Relaxed structures from a DFT study of Al(CH3CH(CH2)CH3)2F adsorbed on Al/Rh-terminated RhAl(110)

They can include metastable forms and reference structures, such as a clean host or a free molecule. Learned potentials proposed many of the starting structures, and made any amorphous part.

A slab (Al57C8FH18Rh56), relaxed in rev-vdW-DF2 with the first 56 atoms held:
140
Lattice="14.6469 0 0 -4.8823 12.0831 0 0 0 25" pbc="T T F"
Al 3.662 0 6
Al 10.985 0 6
Rh 1.221 0.863 6
Rh 8.544 0.863 6
Al 6.103 1.726 6
Al 13.426 1.726 6
Rh 3.662 2.589 6
Rh 10.985 2.589 6
Al 1.221 3.452 6
Al 8.544 3.452 6
Rh -1.221 4.315 6
Rh 6.103 4.315 6
Al 3.662 5.178 6
Al 10.985 5.178 6
Rh 1.221 6.042 6
Rh 8.544 6.042 6
Al -1.221 6.905 6
Al 6.103 6.905 6
Rh 3.662 7.768 6
Rh 10.985 7.768 6
Al 1.221 8.631 6
Al 8.544 8.631 6
Rh -1.221 9.494 6
Rh 6.103 9.494 6
Al -3.662 10.357 6
Al 3.662 10.357 6
Rh 1.221 11.22 6
Rh 8.544 11.22 6
Al 0 0 8.114
Al 7.323 0 8.114
Rh 4.882 0.863 8.114
Rh 12.206 0.863 8.114
Al 2.441 1.726 8.114
Al 9.765 1.726 8.114
Rh 0 2.589 8.114
Rh 7.323 2.589 8.114
Al 4.882 3.452 8.114
Al 12.206 3.452 8.114
Rh 2.441 4.315 8.114
Rh 9.765 4.315 8.114
Al 0 5.178 8.114
Al 7.323 5.178 8.114
Rh -2.441 6.042 8.114
Rh 4.882 6.042 8.114
Al 2.441 6.905 8.114
Al 9.765 6.905 8.114
Rh 0 7.768 8.114
Rh 7.323 7.768 8.114
Al -2.441 8.631 8.114
Al 4.882 8.631 8.114
Rh 2.441 9.494 8.114
Rh 9.765 9.494 8.114
Al 0 10.357 8.114
Al 7.323 10.357 8.114
Rh -2.441 11.22 8.114
Rh 4.882 11.22 8.114
Rh 1.216 0.867 10.184
Rh 8.548 0.854 10.186
Al 6.104 1.729 10.239
Rh 3.663 2.59 10.181
Rh 10.994 2.589 10.184
Al 1.218 3.453 10.244
Al 8.545 3.454 10.229
Rh -1.218 4.303 10.202
Rh 6.101 4.317 10.182
Al 3.665 5.18 10.239
Al 10.987 5.172 10.238
Rh 1.223 6.041 10.184
Rh 8.537 6.053 10.172
Al -1.219 6.902 10.236
Al 6.104 6.907 10.241
Rh 3.66 7.77 10.183
Rh 10.987 7.765 10.173
Al 1.219 8.63 10.24
Al 8.545 8.635 10.237
Rh -1.22 9.492 10.182
Rh 6.098 9.502 10.189
Al -3.664 10.353 10.237
Al 3.661 10.356 10.246
Rh 1.22 11.219 10.183
Rh 8.542 11.222 10.164
Al -1.222 12.078 10.239
Al 6.097 12.08 10.236
Al 13.429 1.736 10.253
Rh 4.883 0.863 12.244
Rh 7.331 2.587 12.24
Rh 2.452 4.318 12.242
Rh 9.745 4.328 12.218
Rh -2.439 6.039 12.231
Rh 4.883 6.043 12.248
Rh -0.001 7.77 12.247
Rh 7.324 7.78 12.245
Rh 2.434 9.493 12.246
Rh 9.769 9.485 12.239
Rh -2.454 11.221 12.242
Rh 12.212 0.859 12.266
Rh 0.005 2.587 12.279
Rh 4.889 11.221 12.273
Al 7.318 0.011 12.397
Al 2.453 1.717 12.373
Al 9.785 1.743 12.386
Al 4.897 3.454 12.422
Al -0.009 5.184 12.4
Al 7.321 5.187 12.417
Al 2.439 6.904 12.418
Al 9.763 6.906 12.405
Al -2.442 8.626 12.418
Al 4.889 8.623 12.4
Al -0.013 10.356 12.42
Al 7.35 10.377 12.426
Al 9.735 12.06 12.408
Al 12.171 3.463 12.677
H 0.276 2.4 14.331
H 4.939 11.377 14.318
F 12.027 3.258 14.525
Al 12.138 1.398 14.778
H 1.883 0.69 15.208
H 9.637 1.611 15.375
C 0.311 2.192 15.468
H 2.496 2.353 15.456
H 6.985 10.585 15.503
C 5.016 11.544 15.453
H 2.902 12.066 15.584
H 14.203 0.165 15.671
C 10.416 0.879 15.668
C 1.706 1.637 15.746
H 3.227 10.316 15.732
C 13.843 1.203 15.805
H 0.906 4.263 15.801
H 5.627 9.467 15.78
H -0.853 3.992 15.926
C 5.989 10.489 15.971
C 3.604 11.32 15.992
C 0.132 3.554 16.137
H 10.572 1.035 16.756
H 1.817 1.429 16.823
H 13.593 1.293 16.881
H 6.127 10.603 17.06
H 3.593 11.42 17.09
H 0.229 3.445 17.231

A slab (Al57C8FH18Rh56), relaxed in rev-vdW-DF2 with the first 56 atoms held:
140
Lattice="14.6469 0 0 -4.8823 12.0831 0 0 0 25" pbc="T T F"
Al 3.662 0 6
Al 10.985 0 6
Rh 1.221 0.863 6
Rh 8.544 0.863 6
Al 6.103 1.726 6
Al 13.426 1.726 6
Rh 3.662 2.589 6
Rh 10.985 2.589 6
Al 1.221 3.452 6
Al 8.544 3.452 6
Rh -1.221 4.315 6
Rh 6.103 4.315 6
Al 3.662 5.178 6
Al 10.985 5.178 6
Rh 1.221 6.042 6
Rh 8.544 6.042 6
Al -1.221 6.905 6
Al 6.103 6.905 6
Rh 3.662 7.768 6
Rh 10.985 7.768 6
Al 1.221 8.631 6
Al 8.544 8.631 6
Rh -1.221 9.494 6
Rh 6.103 9.494 6
Al -3.662 10.357 6
Al 3.662 10.357 6
Rh 1.221 11.22 6
Rh 8.544 11.22 6
Al 0 0 8.114
Al 7.323 0 8.114
Rh 4.882 0.863 8.114
Rh 12.206 0.863 8.114
Al 2.441 1.726 8.114
Al 9.765 1.726 8.114
Rh 0 2.589 8.114
Rh 7.323 2.589 8.114
Al 4.882 3.452 8.114
Al 12.206 3.452 8.114
Rh 2.441 4.315 8.114
Rh 9.765 4.315 8.114
Al 0 5.178 8.114
Al 7.323 5.178 8.114
Rh -2.441 6.042 8.114
Rh 4.882 6.042 8.114
Al 2.441 6.905 8.114
Al 9.765 6.905 8.114
Rh 0 7.768 8.114
Rh 7.323 7.768 8.114
Al -2.441 8.631 8.114
Al 4.882 8.631 8.114
Rh 2.441 9.494 8.114
Rh 9.765 9.494 8.114
Al 0 10.357 8.114
Al 7.323 10.357 8.114
Rh -2.441 11.22 8.114
Rh 4.882 11.22 8.114
Al 10.99 0 10.233
Rh 1.223 0.862 10.179
Rh 8.537 0.895 10.216
Al 13.426 1.729 10.226
Rh 3.667 2.586 10.186
Rh 10.973 2.59 10.197
Al 1.217 3.453 10.237
Rh -1.222 4.315 10.183
Rh 6.128 4.289 10.202
Al 3.658 5.187 10.236
Al 10.992 5.183 10.217
Rh 1.213 6.043 10.183
Rh 8.544 6.039 10.173
Al -1.227 6.902 10.241
Al 6.102 6.91 10.233
Rh 3.654 7.774 10.178
Rh 10.984 7.768 10.181
Al 1.217 8.63 10.241
Al 8.544 8.627 10.236
Rh -1.222 9.494 10.182
Rh 6.108 9.491 10.168
Al -3.663 10.354 10.24
Al 3.663 10.354 10.227
Rh 1.212 11.234 10.186
Rh 8.553 11.213 10.17
Al -1.227 12.082 10.242
Al 6.11 1.732 10.255
Al 8.532 3.436 10.28
Rh 12.243 0.852 12.219
Rh -0.01 2.589 12.24
Rh 2.427 4.322 12.239
Rh 12.178 6.03 12.241
Rh 4.874 6.067 12.233
Rh -0.013 7.76 12.246
Rh 7.319 7.778 12.239
Rh 2.433 9.497 12.244
Rh 9.762 9.488 12.245
Rh -2.444 11.215 12.246
Rh 4.887 11.207 12.217
Rh 4.876 0.876 12.258
Rh 9.734 4.318 12.257
Al 2.479 12.06 12.346
Al 2.411 1.736 12.391
Al 4.849 3.517 12.371
Al 12.193 3.453 12.425
Al -0.02 5.171 12.422
Al 7.299 5.219 12.391
Al 2.433 6.91 12.423
Al 9.746 6.9 12.442
Al -2.457 8.62 12.415
Al 4.88 8.638 12.421
Al -0.001 10.343 12.397
Al 7.327 10.356 12.408
Al -4.875 12.073 12.42
Rh 7.234 2.597 12.49
Al 9.851 1.663 12.576
H 4.886 1.101 14.227
Al 8.74 3.455 14.374
F 9.791 1.949 14.48
H 7.534 0.727 14.595
C 6.993 1.695 14.564
H 4.977 3.575 14.971
C 5.561 1.457 15.077
H 7.481 2.219 15.425
C 4.917 2.711 15.655
H 1.047 11.464 15.655
H 8.859 5.539 15.762
H 3.855 2.546 15.892
C 8.587 4.506 16.047
C 5.539 0.312 16.095
H 11.193 3.37 16.177
H 7.515 4.548 16.32
H 4.516 0.122 16.453
H 5.434 3.001 16.585
H 11.228 5.107 16.569
C 10.928 4.117 16.945
H 6.167 0.567 16.965
H 9.244 1.904 17.049
C 9.43 4.072 17.261
C 9.021 2.693 17.786
H 11.529 3.896 17.84
H 7.944 2.655 18.015
H 9.242 4.801 18.074
H 9.568 2.443 18.708

A slab (Al57C8FH18Rh56), relaxed in rev-vdW-DF2 with the first 56 atoms held:
140
Lattice="14.6469 0 0 -4.8823 12.0831 0 0 0 25" pbc="T T F"
Al 3.662 0 6
Al 10.985 0 6
Rh 1.221 0.863 6
Rh 8.544 0.863 6
Al 6.103 1.726 6
Al 13.426 1.726 6
Rh 3.662 2.589 6
Rh 10.985 2.589 6
Al 1.221 3.452 6
Al 8.544 3.452 6
Rh -1.221 4.315 6
Rh 6.103 4.315 6
Al 3.662 5.178 6
Al 10.985 5.178 6
Rh 1.221 6.042 6
Rh 8.544 6.042 6
Al -1.221 6.905 6
Al 6.103 6.905 6
Rh 3.662 7.768 6
Rh 10.985 7.768 6
Al 1.221 8.631 6
Al 8.544 8.631 6
Rh -1.221 9.494 6
Rh 6.103 9.494 6
Al -3.662 10.357 6
Al 3.662 10.357 6
Rh 1.221 11.22 6
Rh 8.544 11.22 6
Al 0 0 8.114
Al 7.323 0 8.114
Rh 4.882 0.863 8.114
Rh 12.206 0.863 8.114
Al 2.441 1.726 8.114
Al 9.765 1.726 8.114
Rh 0 2.589 8.114
Rh 7.323 2.589 8.114
Al 4.882 3.452 8.114
Al 12.206 3.452 8.114
Rh 2.441 4.315 8.114
Rh 9.765 4.315 8.114
Al 0 5.178 8.114
Al 7.323 5.178 8.114
Rh -2.441 6.042 8.114
Rh 4.882 6.042 8.114
Al 2.441 6.905 8.114
Al 9.765 6.905 8.114
Rh 0 7.768 8.114
Rh 7.323 7.768 8.114
Al -2.441 8.631 8.114
Al 4.882 8.631 8.114
Rh 2.441 9.494 8.114
Rh 9.765 9.494 8.114
Al 0 10.357 8.114
Al 7.323 10.357 8.114
Rh -2.441 11.22 8.114
Rh 4.882 11.22 8.114
Rh 1.219 0.864 10.171
Rh 8.553 0.852 10.189
Al 6.101 1.723 10.242
Rh 3.662 2.584 10.184
Rh 11.012 2.574 10.216
Al 1.229 3.458 10.216
Al 8.54 3.456 10.229
Rh -1.223 4.304 10.194
Rh 6.099 4.311 10.184
Al 3.659 5.171 10.241
Al 10.987 5.183 10.235
Rh 1.223 6.04 10.18
Rh 8.537 6.048 10.174
Al -1.215 6.904 10.226
Al 6.1 6.898 10.237
Rh 3.661 7.764 10.181
Rh 10.985 7.773 10.166
Al 1.221 8.63 10.239
Al 8.548 8.629 10.234
Rh -1.214 9.492 10.174
Rh 6.1 9.5 10.185
Al -3.656 10.356 10.232
Al 3.659 10.351 10.244
Rh 1.224 11.219 10.182
Rh 8.526 11.255 10.201
Al -1.223 12.08 10.237
Al 10.991 0.006 10.255
Al 13.406 1.722 10.275
Rh 4.873 0.856 12.246
Rh -0.01 2.561 12.248
Rh 7.322 2.584 12.245
Rh 2.423 4.293 12.24
Rh 9.755 4.327 12.22
Rh 4.873 6.025 12.245
Rh -2.436 6.08 12.22
Rh 0.003 7.764 12.24
Rh 7.318 7.756 12.241
Rh 2.438 9.487 12.247
Rh 9.783 9.484 12.232
Rh -2.433 11.213 12.238
Al 9.752 1.772 12.348
Rh 4.891 11.213 12.26
Al 7.307 0 12.404
Al 2.427 1.71 12.444
Al 4.874 3.436 12.424
Al -0.003 5.171 12.415
Al 7.318 5.171 12.421
Al 2.428 6.889 12.417
Al 9.765 6.908 12.404
Al -2.429 8.642 12.425
Al 4.877 8.601 12.389
Al -0.002 10.347 12.425
Al 7.372 10.312 12.365
Al -4.85 12.052 12.387
Rh 12.184 0.787 12.488
Al 12.176 3.559 12.594
H 5.174 11.137 14.241
Al 13.503 1.904 14.371
F 12.455 3.406 14.498
C 11.309 0.839 14.59
H 10.571 1.663 14.628
H 7.541 10.385 14.938
C 5.739 11.639 15.095
H 1.793 1.644 15.175
H 0.821 3.923 15.449
H 11.967 1.118 15.455
C 6.723 10.614 15.644
H 8.79 0.574 15.714
H 6.222 9.666 15.892
H 14.458 0.273 16.038
C -0.179 1.381 16.016
C 1.269 1.89 16.124
C 4.666 11.977 16.133
C 1.31 3.408 16.293
H 2.345 3.78 16.348
H 4.155 11.067 16.483
H 7.194 11.004 16.563
H 13.899 1.709 16.908
H 10.005 0.389 17.006
H 2.044 0.098 17.102
C 2.033 1.188 17.25
H 0.79 3.708 17.218
H 3.078 1.536 17.299
H 1.562 1.393 18.225

A slab (Al57C8FH18Rh56), relaxed in rev-vdW-DF2 with the first 56 atoms held:
140
Lattice="14.6469 0 0 -4.8823 12.0831 0 0 0 25" pbc="T T F"
Al 3.662 0 6
Al 10.985 0 6
Rh 1.221 0.863 6
Rh 8.544 0.863 6
Al 6.103 1.726 6
Al 13.426 1.726 6
Rh 3.662 2.589 6
Rh 10.985 2.589 6
Al 1.221 3.452 6
Al 8.544 3.452 6
Rh -1.221 4.315 6
Rh 6.103 4.315 6
Al 3.662 5.178 6
Al 10.985 5.178 6
Rh 1.221 6.042 6
Rh 8.544 6.042 6
Al -1.221 6.905 6
Al 6.103 6.905 6
Rh 3.662 7.768 6
Rh 10.985 7.768 6
Al 1.221 8.631 6
Al 8.544 8.631 6
Rh -1.221 9.494 6
Rh 6.103 9.494 6
Al -3.662 10.357 6
Al 3.662 10.357 6
Rh 1.221 11.22 6
Rh 8.544 11.22 6
Al 0 0 8.114
Al 7.323 0 8.114
Rh 4.882 0.863 8.114
Rh 12.206 0.863 8.114
Al 2.441 1.726 8.114
Al 9.765 1.726 8.114
Rh 0 2.589 8.114
Rh 7.323 2.589 8.114
Al 4.882 3.452 8.114
Al 12.206 3.452 8.114
Rh 2.441 4.315 8.114
Rh 9.765 4.315 8.114
Al 0 5.178 8.114
Al 7.323 5.178 8.114
Rh -2.441 6.042 8.114
Rh 4.882 6.042 8.114
Al 2.441 6.905 8.114
Al 9.765 6.905 8.114
Rh 0 7.768 8.114
Rh 7.323 7.768 8.114
Al -2.441 8.631 8.114
Al 4.882 8.631 8.114
Rh 2.441 9.494 8.114
Rh 9.765 9.494 8.114
Al 0 10.357 8.114
Al 7.323 10.357 8.114
Rh -2.441 11.22 8.114
Rh 4.882 11.22 8.114
Al 3.659 0.001 10.246
Al 10.98 0.003 10.24
Rh 1.22 0.863 10.184
Rh 8.546 0.872 10.181
Al 6.096 1.721 10.23
Al 13.424 1.726 10.237
Rh 3.667 2.583 10.19
Rh 10.98 2.585 10.195
Al 1.223 3.455 10.242
Al 8.557 3.452 10.239
Rh -1.218 4.316 10.185
Rh 6.103 4.316 10.164
Al 3.665 5.182 10.238
Al 10.986 5.174 10.238
Rh 1.221 6.043 10.183
Rh 8.542 6.041 10.181
Al -1.218 6.905 10.239
Al 6.1 6.904 10.238
Rh 3.658 7.773 10.178
Rh 10.986 7.766 10.182
Al 1.222 8.632 10.241
Al 8.544 8.629 10.24
Rh -1.223 9.495 10.182
Rh 6.11 9.486 10.174
Al -3.664 10.356 10.24
Al 3.663 10.361 10.233
Rh 1.214 11.227 10.188
Rh 8.546 11.217 10.18
Rh 12.199 0.864 12.237
Rh 0.003 2.589 12.246
Rh 7.325 2.604 12.249
Rh 2.453 4.318 12.244
Rh 9.763 4.314 12.239
Rh -2.436 6.043 12.241
Rh 4.88 6.051 12.239
Rh 0 7.767 12.246
Rh 7.323 7.757 12.246
Rh 2.441 9.506 12.242
Rh 9.763 9.493 12.248
Rh -2.447 11.219 12.246
Rh 4.889 11.213 12.226
Rh 4.889 0.87 12.272
Al 7.353 0.022 12.395
Al 14.635 0 12.417
Al 2.438 1.738 12.402
Al 12.206 3.442 12.399
Al 4.911 3.474 12.421
Al 0.01 5.178 12.422
Al 7.304 5.162 12.422
Al 2.443 6.914 12.422
Al 9.759 6.905 12.398
Al -2.442 8.629 12.417
Al 4.882 8.634 12.415
Al 0.007 10.35 12.395
Al 7.323 10.351 12.409
Al 9.761 1.698 12.711
H 5.085 0.872 14.302
F 9.527 1.82 14.56
Al 7.793 2.521 14.774
H 7.729 5.114 15.197
H 7.272 0.051 15.328
H 10.614 4.046 15.262
C 5.282 0.902 15.437
H 10.154 5.763 15.367
H 4.885 3.058 15.477
C 6.792 1.004 15.631
H 0.319 10.809 15.57
H -1.271 11.607 15.742
H 3.453 2.048 15.791
C 7.872 4.223 15.839
C 4.539 2.128 15.96
C 10.329 4.851 15.962
C -0.198 11.691 15.984
H 6.952 4.168 16.456
H 11.193 5.042 16.619
H 6.996 1.1 16.719
C 9.083 4.466 16.761
H 4.707 2.239 17.044
H 9.683 2.388 17.085
H -0.088 11.654 17.081
H 8.844 5.326 17.419
C 9.362 3.266 17.671
H 8.466 2.983 18.244
H 10.164 3.492 18.39
